Relaxed surfaces of La3MnFeS7 (P63)

Miller indices refer to the conventional cell with roughly a = 10.3 Å, c = 6.0 Å. A slab's termination, or an adsorbate's site, needn't be the most stable one. Unless it was free, the lattice is the bulk crystal's, which may come from another functional.

A (10-11) slab (6 Fe, 18 La, 6 Mn and 42 S atoms), relaxed in r2SCAN with the first 35 atoms held:
72
Lattice="10.2802 0 0 5.1401 10.7362 0 0 0 31.256" pbc="T T F"
S 8.632 3.841 12.158
La 9.786 9.475 12.205
Mn 10.28 5.784 12.71
S 8.656 0.276 12.796
Fe 5.14 9.446 12.834
S 7.095 10.536 13.116
S 5.471 5.033 13.208
S 11.928 7.678 13.19
La 10.775 2.254 13.454
S 8.328 7.242 13.485
Fe 5.14 2.848 13.664
S 4.809 8.204 14.688
S 3.185 2.7 14.78
La 3.143 5.672 14.768
S 6.764 2.224 15.101
S 10.584 4.875 15.08
La 7.632 4.961 15.247
Mn 10.28 7.461 15.198
S 9.976 9.998 15.244
La 12.928 10.121 15.387
La 7.138 9.41 15.866
S 10.28 0.818 15.961
S 5.14 4.955 16.791
S 12.232 7.632 16.84
S 8.632 7.195 17.134
La 4.645 2.092 17.18
Mn 10.28 9.137 17.686
Fe 10.28 2.064 17.81
S 8.656 3.63 17.771
S 1.955 3.154 18.092
S 6.788 0.296 18.166
S 5.471 8.386 18.184
La 10.775 5.607 18.429
S 8.328 10.595 18.46
Fe 5.14 6.201 18.639
S 13.815 7.777 7.723
Fe 5.12 6.267 8.035
S 5.671 1.694 8.235
S 7.144 7.138 8.157
La 5.648 9.428 8.671
Fe 10.365 10.358 8.833
S 10.472 1.793 9.472
S 4.705 4.774 9.639
S 8.29 10.098 9.654
La 3.293 2.258 9.832
S 11.997 9.564 10.144
S 9.987 6.385 10.234
La 12.883 6.81 10.346
La 7.609 1.538 10.399
Mn 10.301 4.02 10.393
La 7.096 6.097 10.927
S 5.095 8.137 11.038
S 2.008 4.159 11.733
S 5.133 1.556 11.836
S 10.037 0.84 19.73
S 3.215 6.063 19.817
S 4.925 2.76 19.961
S 6.907 5.707 20.003
S 10.519 8.223 19.953
La 13.486 9.025 20.022
Mn 5.15 0.066 20.079
La 7.481 8.515 20.292
La 7.954 2.862 20.482
La 2.061 2.399 20.803
S 10.321 4.341 20.952
S 6.821 0.335 21.672
S 3.629 0.063 21.856
S 5.186 8.29 21.923
La 4.933 5.404 22.05
Mn 5.136 1.885 22.418
S 6.723 3.428 23.013
S 3.426 3.247 23.149

A (10-10) slab (4 Fe, 12 La, 4 Mn and 28 S atoms), relaxed in r2SCAN:
48
Lattice="6.0003 0 0 0 10.2802 0 0 0 33.4458" pbc="T T F"
Mn 1.559 10.193 8.252
S 2.56 8.166 8.635
S 4.511 4.848 8.755
S 2.625 1.756 9.059
La 5.936 7.218 9.356
S 5.67 10.065 9.691
La 0.03 2.674 9.97
Fe 3.552 5.133 10.766
S 1.316 5.156 10.84
La 3.025 9.86 11.121
S 4.302 7.103 11.654
S 4.351 3.513 12.13
S 1.341 1.633 12.446
S 1.339 8.34 12.945
La 0.019 5.611 13.409
S 4.28 0.011 13.743
Fe 0.509 10.275 13.751
La 3.001 2.478 14.643
S 2.803 5.43 14.66
S 5.809 3.477 15.444
La 3.006 8.281 15.44
S 1.347 0.314 15.824
S 5.81 7.099 15.933
Mn 1.353 5.136 16.732
Mn 4.353 5.144 16.715
S 2.81 3.181 17.514
S 4.347 9.967 17.623
La 0.006 1.999 18.008
S 2.809 6.803 18.003
S 5.803 4.851 18.787
La 0.001 7.802 18.805
Fe 3.508 0.005 19.696
S 1.279 10.269 19.705
La 3.019 4.669 20.039
S 4.339 1.94 20.502
S 4.34 8.647 21.001
S 1.351 6.767 21.318
S 1.301 3.177 21.793
La 0.023 0.42 22.327
S 4.316 5.124 22.607
Fe 0.552 5.147 22.681
La 3.029 7.606 23.477
S 2.671 0.215 23.754
La 2.935 3.062 24.091
S 5.624 8.524 24.388
S 1.51 5.432 24.692
S 5.559 2.114 24.813
Mn 4.559 0.087 25.195

A (10-11) slab (6 Fe, 18 La, 6 Mn and 42 S atoms), relaxed in r2SCAN with the first 28 atoms held:
72
Lattice="10.2802 0 0 5.1401 10.7362 0 0 0 30.616" pbc="T T F"
S 5.14 1.602 12.796
S 12.232 4.278 12.845
S 8.632 3.841 13.139
La 9.786 9.475 13.185
Mn 10.28 5.784 13.691
S 8.656 0.276 13.776
Fe 5.14 9.446 13.815
S 7.095 10.536 14.097
S 5.471 5.033 14.189
S 11.928 7.678 14.171
La 10.775 2.254 14.434
S 8.328 7.242 14.465
Fe 5.14 2.848 14.644
La 3.143 5.672 15.748
S 4.809 8.204 15.669
S 3.185 2.7 15.761
S 6.764 2.224 16.081
S 10.584 4.875 16.061
La 7.632 4.961 16.227
Mn 10.28 7.461 16.179
S 9.976 9.998 16.225
La 12.928 10.121 16.368
La 7.138 9.41 16.847
S 10.28 0.818 16.942
S 5.14 4.955 17.771
S 12.232 7.632 17.82
S 8.632 7.195 18.115
La 4.645 2.092 18.161
S 10.191 8.808 7.718
S 8.992 0.644 8.385
La 9.739 6.3 8.563
S 13.767 7.59 8.725
Fe 5.059 6.122 8.893
Mn 10.109 2.533 8.984
S 6.994 7.174 8.95
S 5.395 1.575 9.148
S 11.764 4.278 9.148
Fe 10.242 10.107 9.477
S 8.295 4.03 9.685
La 5.53 9.643 9.669
S 4.777 4.809 10.629
S 8.268 10.093 10.691
La 3.202 2.301 10.769
S 11.865 9.54 11.048
La 7.598 1.516 11.066
S 10.663 1.541 11.246
Mn 10.284 4.088 11.266
S 9.934 6.747 11.352
La 12.898 6.772 11.377
La 7.143 5.947 11.858
S 5.12 8.093 12.034
Mn 10.325 9.219 18.623
Fe 10.35 2.042 18.809
S 1.974 3.298 18.85
S 8.696 3.582 18.755
S 6.898 0.276 19.078
S 5.348 8.267 19.225
S 8.324 10.577 19.341
La 10.739 5.657 19.476
Fe 5.04 6.031 19.794
La 7.701 8.147 20.706
La 13.304 8.99 20.701
S 10.298 0.957 20.799
S 3.093 5.967 20.949
S 10.48 8.343 21.04
Mn 5.49 0.146 21.175
S 4.927 2.456 21.151
S 6.785 5.594 21.166
La 7.964 2.731 21.345
La 2.138 2.848 21.539
S 10.221 4.392 22.021
S 7.379 0.161 22.609

A (11-21) slab (6 Fe, 18 La, 6 Mn and 42 S atoms, net moment 0.6 μB), relaxed in r2SCAN with the first 29 atoms held:
72
Lattice="11.9032 0 0 -1.4146 11.8188 0 0 0 28.1193" pbc="T T F"
S 8.104 0.19 11.724
Mn 3.705 4.174 11.775
S 3.189 1.631 12.023
S 9.939 3.382 12.238
S 6.125 3.77 12.492
La 5.618 9.494 12.785
Fe 9.228 1.456 13.174
La 1.819 7.086 13.22
S 7.375 7.141 13.192
La 0.734 2.7 13.279
S 10.879 6.663 13.256
Mn 5.217 5.879 13.727
S 0.738 9.773 13.675
S 11.055 0.402 13.974
S 3.016 4.567 14.206
La 8.759 4.834 14.421
La 9.845 9.22 14.362
S 3.975 11.432 14.441
La 4.96 2.426 14.855
S 4.265 7.938 14.906
S 7.964 2.021 14.956
Fe 1.861 11.039 15.126
S 2.298 1.232 15.423
S 7.201 10.077 15.375
S 11.128 3.598 15.627
Mn 6.729 7.583 15.679
S 6.214 5.04 15.926
S 1.06 6.79 16.141
S 9.15 7.179 16.396
S 3.998 8.266 7.669
S 5.793 11.665 8.249
Fe 4.873 9.746 9.054
S 7.82 3.363 9.204
La 2.784 6.394 9.163
S 4.1 3.738 9.255
S 9.635 6.355 9.541
S 0.246 1.139 9.612
La 10.487 3.714 9.615
La 8.196 11.096 9.632
Mn 2.143 2.57 10.014
S 6.698 8.755 10.076
La 5.943 1.524 10.306
La 7.007 5.796 10.517
S 0.978 8.075 10.481
S 3.547 10.564 10.762
S 1.15 4.568 10.949
Fe 10.717 7.522 11.15
La 0.594 10.818 11.094
S 9.876 9.687 11.397
S 4.254 6.702 11.498
La 10.087 1.154 16.736
S 10.395 10.532 16.864
La 5.004 10.695 17.088
Fe 0.352 4.892 17.224
La 3.819 6.098 17.205
S 2.146 10.152 17.222
S 5.258 1.566 17.629
Mn 8.136 9.371 17.684
S 2.258 3.875 17.886
Fe 6.382 3.504 17.958
S 5.948 8.061 17.992
S 8.555 3.437 18.12
La 2.295 0.879 18.267
La -0.227 8.424 18.267
S 7.344 11.404 18.738
La 8.245 6.139 18.911
S 11.15 5.717 19.005
S 11.6 1.461 19.126
S 5.557 4.964 19.362
Mn 9.719 11.055 19.435
S 9.214 8.728 19.768
S -0.003 10.66 20.081

A (20-21) slab (6 Fe, 18 La, 6 Mn and 42 S atoms, net moment 1.4 μB), relaxed in r2SCAN with the first 27 atoms held:
72
Lattice="10.2802 0 0 5.1401 14.9424 0 0 0 26.0616" pbc="T T F"
S 8.632 6.296 10.973
S 8.328 9.944 11.091
S 5.14 4.07 11.395
S 5.471 7.769 11.566
S 9.976 13.129 11.833
S 4.809 11.252 11.906
La 12.928 13.292 11.927
S 5.14 14.835 11.991
Mn 10.28 10.721 12.634
La 7.138 12.782 12.615
La 4.645 1.5 12.716
La 10.775 5.23 12.723
Fe 5.14 5.861 12.723
S 8.656 3.147 12.761
La 3.143 8.891 12.824
S 1.955 2.805 13.222
Fe 10.28 1.683 13.319
S 10.584 8.243 13.384
La 7.632 8.38 13.512
S 3.185 6.093 13.825
S 12.232 11.429 14.125
S 6.788 0.134 14.243
S 6.764 5.751 14.286
Mn 10.28 13.131 14.422
S 8.632 11.115 14.548
S 8.328 14.763 14.667
S 5.14 8.889 14.97
S 10.348 14.038 7.74
S 5.724 2.911 8.012
S 4.739 6.447 8.115
S 10.003 8.064 8.192
S 5.117 9.968 8.288
La 13.101 8.388 8.564
Fe 5.251 0.91 8.974
S 10.493 3.511 9.078
S 13.92 13.387 9.131
La 3.418 4.095 9.218
Mn 10.289 5.9 9.216
La 6.901 8.008 9.184
La 9.708 11.947 9.298
La 0.518 0.418 9.384
S 7.09 12.94 9.585
Fe 5.089 11.768 9.692
S 3.215 1.322 10.02
La 7.618 3.498 10.117
S 12.289 6.479 10.483
S 11.896 10.251 10.541
S 6.805 0.884 10.681
Mn 10.193 8.386 10.67
S 4.873 2.957 15.169
S 5.4 12.735 15.16
S 10.305 4.879 15.533
S 9.966 1.241 15.582
La 7.764 3.256 15.651
Fe 10.564 7.093 15.704
La 2.117 2.777 16.081
Mn 5.086 0.606 16.279
La 4.689 6.278 16.314
S 8.786 8.177 16.32
Fe 5.124 10.793 16.395
La 13.293 13.864 16.415
La 10.888 10.262 16.451
S 12.375 7.878 16.669
S 10.49 13.073 16.927
La 7.629 13.289 16.954
S 13.461 11.252 17.481
S 6.904 1.359 17.684
S 6.552 4.687 17.808
Mn 5.052 2.949 17.892
S 6.791 10.883 17.85
S 3.407 1.065 17.989
S 3.302 4.459 17.997

A (0001) slab (4 Fe, 12 La, 4 Mn and 28 S atoms), relaxed in r2SCAN with the first 22 atoms held:
48
Lattice="10.2802 0 0 -5.1401 8.9029 0 0 0 28.4114" pbc="T T F"
Mn 0 0 11.67
S 1.624 4.615 11.663
S -1.955 5.189 11.663
S 0.331 8.002 11.663
S 8.328 0.776 13.127
S 1.648 1.303 13.127
S 5.444 6.824 13.127
La -0.495 3.343 13.314
La 2.492 6.803 13.314
La -1.998 7.66 13.314
Fe 5.14 2.968 13.82
S 0 5.935 14.591
Mn 0 0 14.671
S 4.809 0.901 14.663
S 7.095 3.714 14.663
S 3.516 4.288 14.663
S -0.304 2.078 16.127
S 3.492 7.6 16.127
S -3.188 8.127 16.127
La 7.138 1.243 16.314
La 2.648 2.1 16.314
La 5.635 5.56 16.314
Fe 5.14 2.968 7.962
S 4.778 0.918 8.589
S 7.096 3.679 8.589
S 3.546 4.306 8.589
Mn 0 0 9.004
S -0.311 2.05 10.026
S 3.52 7.608 10.026
S -3.209 8.147 10.026
La 7.1 1.232 10.333
La 2.657 2.138 10.333
La 5.663 5.533 10.333
Fe 0 5.935 10.934
S 5.14 2.968 11.583
Fe 0 5.935 16.807
S 5.14 2.968 17.543
S 1.731 4.7 17.593
S -1.935 5.053 17.593
S 0.204 8.052 17.593
Mn 0 0 17.841
S 8.349 0.911 19.039
S 1.754 1.217 19.039
S 5.317 6.775 19.039
La -0.236 3.351 19.125
La 2.356 7.023 19.125
La -2.12 7.432 19.125
S 0 5.935 20.483

A (21-31) slab (8 Fe, 24 La, 8 Mn and 56 S atoms, net moment 1.4 μB), relaxed in r2SCAN with the first 41 atoms held:
96
Lattice="11.9032 0 0 -1.6101 15.7195 0 0 0 27.1149" pbc="T T F"
S 0.775 8.991 11.376
S 1.964 5.599 11.552
La -1.179 14.026 11.691
S 4.049 2.718 11.76
S 5.778 5.896 11.909
S 3.702 14.942 11.865
S 10.752 0.946 11.971
S 6.58 12.785 11.985
La 1.206 2.731 12.184
S 7.553 2.71 12.241
Mn 8.199 5.231 12.393
S 8.887 7.69 12.503
Fe -0.349 10.577 12.467
La 3.144 7.935 12.743
S 10.662 4.504 12.835
S 5.689 9.454 12.774
S 0.915 12.412 12.822
Fe 4.188 0.81 12.956
La 3.918 12.36 13.236
S 2.074 0.175 13.425
La 8.145 10.826 13.69
Mn 6.686 7.366 13.861
La 5.083 4.111 14.172
S 9.653 13.261 14.311
S 6.702 15.521 14.262
S 10.843 9.87 14.487
La 9.31 2.577 14.626
S 1.024 6.989 14.695
S 2.287 3.494 14.8
S 2.754 10.167 14.844
S 5.165 1.337 14.92
S 7.727 5.217 14.906
La 10.084 7.002 15.119
S 4.529 6.981 15.176
Mn 5.174 9.502 15.328
S 5.863 11.961 15.438
Fe 8.529 14.848 15.401
La 0.119 12.206 15.678
S 2.665 13.725 15.708
S 11.403 0.964 15.757
S 7.638 8.775 15.77
S 0.442 12.225 8.133
S 1.15 7.031 8.315
Mn -0.602 14.266 8.304
S 5.07 1.241 8.365
S 4.304 4.913 8.445
La 9.397 11.2 8.635
La 2.809 2.64 8.75
S 5.611 14.066 8.827
S 6.73 10.501 8.853
S 9.741 8.553 8.961
La 1.833 9.705 8.989
S 8.695 1.719 9.114
S 9.161 14.253 9.071
La 2.88 14.283 9.264
Mn 10.934 0.973 9.498
S 0.086 3.197 9.482
Fe 2.891 6.3 9.547
S 1.991 0.038 9.78
La 6.404 3.432 9.809
S 8.607 5.311 9.863
S 4.055 8.206 9.898
Fe 5.704 12.162 9.972
La 7.114 7.995 10.278
S 3.502 11.645 10.363
La 11.192 6.555 10.509
Mn 9.724 3.204 10.781
S 9.73 11.34 11.332
La 6.479 15.563 11.272
Fe 1.259 5.137 15.96
La 2.625 0.814 16.176
S 11.01 4.458 16.287
La 5.008 15.219 16.753
Mn 3.529 11.636 16.899
La 1.825 8.564 17.007
Fe 7.46 4.071 17.205
S 5.291 4.264 17.207
S 8.292 1.99 17.303
S 9.479 11.396 17.366
S 7.67 14.278 17.514
La 6.084 7.068 17.677
S 10.955 7.985 17.733
Fe 9.111 9.282 17.719
S -0.168 14.46 17.742
S 4.528 9.471 17.78
S 1.971 5.856 17.98
S 1.414 11.358 18.073
La 6.724 11.535 18.122
Mn 2.064 13.771 18.208
S 4.339 0.249 18.381
La 10.823 0.74 18.434
S 8.33 5.575 18.585
S 4.355 13.103 18.698
La 11.177 5.24 18.934
S 7.598 9.042 19.31
S 11.568 2.791 19.947

A (12-31) slab (8 Fe, 24 La, 8 Mn and 56 S atoms), relaxed in r2SCAN with the first 43 atoms held:
96
Lattice="11.9032 0 0 1.6101 15.7195 0 0 0 28.9918" pbc="T T F"
Fe 9.228 2.945 12.14
S 7.201 11.842 12.132
S 4.265 9.654 12.208
S 3.016 6.215 12.367
La 8.759 6.527 12.509
La 8.643 14.906 12.703
Mn 6.729 9.502 13.045
S 11.055 2.123 13.177
La 4.96 4.302 13.528
S 3.762 15.397 13.496
S 7.964 3.935 13.726
S 1.06 8.849 13.69
La 4.844 12.681 13.722
S 10.399 12.727 13.681
S 5.39 1.475 13.825
S 9.15 9.288 13.84
S 6.214 7.1 13.916
S 2 12.28 13.861
S 11.128 5.629 13.985
La 12.869 15.032 14.297
S 2.298 3.287 14.374
Mn 8.242 11.637 14.513
Fe 3.276 1.264 14.586
La 3.759 8.447 14.868
S 8.616 0.394 15.067
Fe 12.252 7.216 15.075
S 7.29 13.925 15.143
S 6.04 10.486 15.302
La 11.784 10.797 15.444
La 10.057 3.457 15.638
Mn 9.754 13.773 15.98
S 2.177 6.394 16.112
S 5.177 3.948 16.431
La 7.985 8.573 16.463
S 11.814 1.279 16.616
S 4.085 13.12 16.625
La 6.258 1.233 16.657
S 10.989 8.206 16.661
S 3.415 0.832 16.796
S 8.414 5.746 16.76
S 12.174 13.559 16.775
S 2.25 9.9 16.92
S 9.239 11.371 16.851
S 6.837 0.451 7.867
S 6.759 12.435 8.103
Fe 7.675 14.22 9.05
La 10.743 15.348 9.106
S 3.881 7.526 9.288
La 5.706 2.139 9.779
La 5.668 10.765 9.899
Mn 3.766 5.317 10.213
S 2.826 2.96 10.261
S 9.518 13.397 10.292
S 12.562 11.145 10.439
S 6.456 15.379 10.745
La 2.079 0.089 10.828
S 10.064 4.464 10.765
S 6.026 4.83 10.819
S 7.404 8.613 10.751
S 3.915 12.954 10.823
S 10.925 7.934 10.895
La 1.734 8.543 10.957
S 8.102 1.3 11.057
S 12.895 14.824 11.175
Mn 5.274 7.438 11.322
La 9.862 10.511 11.362
Fe 1.783 12.669 11.591
La 0.722 4.262 12.092
S 5.343 7.499 17.212
La 2.368 3.662 17.371
Mn 9.558 0.34 17.567
Fe 6.347 5.472 17.572
S 11.605 4.704 17.821
La 6.818 12.612 17.79
S 8.6 2.53 17.979
Fe 3.335 11.545 18.107
S 8.941 14.732 18.136
La 2.762 15.25 18.41
La 1.056 7.665 18.563
S 5.176 10.629 19.104
Mn 11.039 2.314 19.204
Fe 9.386 10.314 19.231
S 8.226 8.378 19.371
La 11.22 13.081 19.424
La 9.372 5.462 19.5
S 11.552 10.229 19.521
S 2.79 5.649 19.601
S 1.58 2.303 19.713
S 2.251 12.738 19.666
S 6.477 5.287 19.805
S 12.181 15.704 19.752
La 5.445 7.867 19.864
S 8.512 12.067 20.193
Mn 0.717 4.581 20.307
S 11.635 6.642 20.788
S 10.707 3.601 21.151
